Relaxed structures: Fm-3m Al(110) on Pm-3m LaPb3(110)

3 cells of Al(110) on 1 of LaPb3(110), with [1-1-2] along [001]; the film is strained by +1.0% and +1.0% in the plane and −0.6% along its normal. The learned potential PET-MAD placed the film on the substrate, for up to three pairs of terminations. DFT then relaxed up to 6 Å on each side of the interface, with the rest of the substrate held and the rest of the film rigid, and the same atoms of each slab alone.

The strained slab of Fm-3m Al(110) alone (Al27), relaxed in r2SCAN+rVV10:
27
Lattice="4.921 0 0 0 6.9593 0 0 0 25.6" pbc="T T F"
Al 4.112 2.305 7.194
Al 0.831 4.625 7.194
Al 2.472 6.945 7.194
Al 1.651 2.305 8.543
Al 3.292 4.625 8.543
Al 0.011 6.945 8.543
Al 4.112 2.306 9.963
Al 0.831 4.625 9.963
Al 2.472 6.945 9.963
Al 1.651 2.306 11.351
Al 3.292 4.625 11.351
Al 0.011 6.945 11.351
Al 4.112 2.306 12.794
Al 0.832 4.626 12.794
Al 2.472 6.945 12.794
Al 1.651 2.305 14.221
Al 3.292 4.625 14.221
Al 0.011 6.945 14.221
Al 4.113 2.305 15.578
Al 0.833 4.625 15.578
Al 2.473 6.945 15.578
Al 1.647 2.298 17.045
Al 3.288 4.617 17.045
Al 0.007 6.937 17.045
Al 4.107 2.298 18.335
Al 0.827 4.617 18.335
Al 2.467 6.937 18.335

The interface (Al27La4Pb12), relaxed in r2SCAN+rVV10:
43
Lattice="4.921 0 0 0 6.9593 0 0 0 40.32" pbc="T T F"
Pb 2.451 1.826 7.216
Pb 4.913 0.043 8.265
La 4.917 3.52 8.861
Pb 2.464 1.577 10.355
Pb 2.458 5.215 10.428
La 4.918 0.023 12.148
Pb 0 3.503 12.189
Pb 2.461 1.74 13.861
Pb 2.461 5.22 13.861
Pb 4.878 0.076 15.551
La 4.9 3.525 15.579
Pb 2.421 5.292 17.265
Pb 2.411 1.94 17.387
La 4.848 0.159 18.926
Pb 4.803 3.52 19.27
Pb 2.312 5.553 20.507
Al 1.326 1.269 21.989
Al 3.1 3.326 21.998
Al 4.704 5.904 22.109
Al 3.833 1.194 23.425
Al 0.55 3.552 23.385
Al 2.214 5.868 23.504
Al 1.357 1.246 24.797
Al 3.008 3.552 24.782
Al 4.656 5.879 24.832
Al 3.832 1.254 26.201
Al 0.539 3.561 26.188
Al 2.191 5.895 26.225
Al 1.367 1.254 27.605
Al 3.007 3.573 27.605
Al 4.648 5.893 27.605
Al 3.827 1.253 29.032
Al 0.546 3.573 29.032
Al 2.187 5.893 29.032
Al 1.368 1.253 30.389
Al 3.008 3.573 30.389
Al 4.649 5.893 30.389
Al 3.823 1.245 31.856
Al 0.542 3.565 31.856
Al 2.183 5.885 31.856
Al 1.362 1.245 33.147
Al 3.003 3.565 33.147
Al 4.643 5.885 33.147

The interface (Al27La4Pb12), relaxed in r2SCAN+rVV10:
43
Lattice="4.921 0 0 0 6.9593 0 0 0 40.32" pbc="T T F"
Pb 0.01 3.49 7.437
La 4.917 0.012 7.978
Pb 2.457 1.898 9.166
Pb 2.459 5.082 9.172
La 4.915 3.482 11.08
Pb 0.006 0.003 11.193
Pb 2.461 1.74 12.774
Pb 2.461 5.22 12.774
La 0 0 14.514
Pb 0 3.48 14.514
Pb 2.472 1.746 16.159
Pb 2.469 5.21 16.23
La 0.022 3.414 17.96
Pb 4.91 6.866 18.093
Pb 2.46 1.536 19.537
Pb 2.527 5.08 19.803
Al 0.347 4.702 21.777
Al 3.802 2.397 21.912
Al 2.02 0.091 21.972
Al 4.515 0.051 23.202
Al 1.268 2.432 23.229
Al 2.853 4.704 23.214
Al 3.703 2.381 24.647
Al 0.407 4.711 24.621
Al 2.052 0.074 24.666
Al 4.509 0.062 26.013
Al 1.232 2.4 26.019
Al 2.865 4.709 26.018
Al 2.047 0.068 27.442
Al 3.688 2.387 27.442
Al 0.407 4.707 27.442
Al 4.507 0.067 28.869
Al 1.227 2.387 28.869
Al 2.867 4.706 28.869
Al 2.048 0.067 30.226
Al 3.689 2.387 30.226
Al 0.408 4.706 30.226
Al 4.503 0.059 31.693
Al 1.222 2.379 31.693
Al 2.863 4.699 31.693
Al 2.042 0.059 32.983
Al 3.683 2.379 32.983
Al 0.402 4.699 32.983
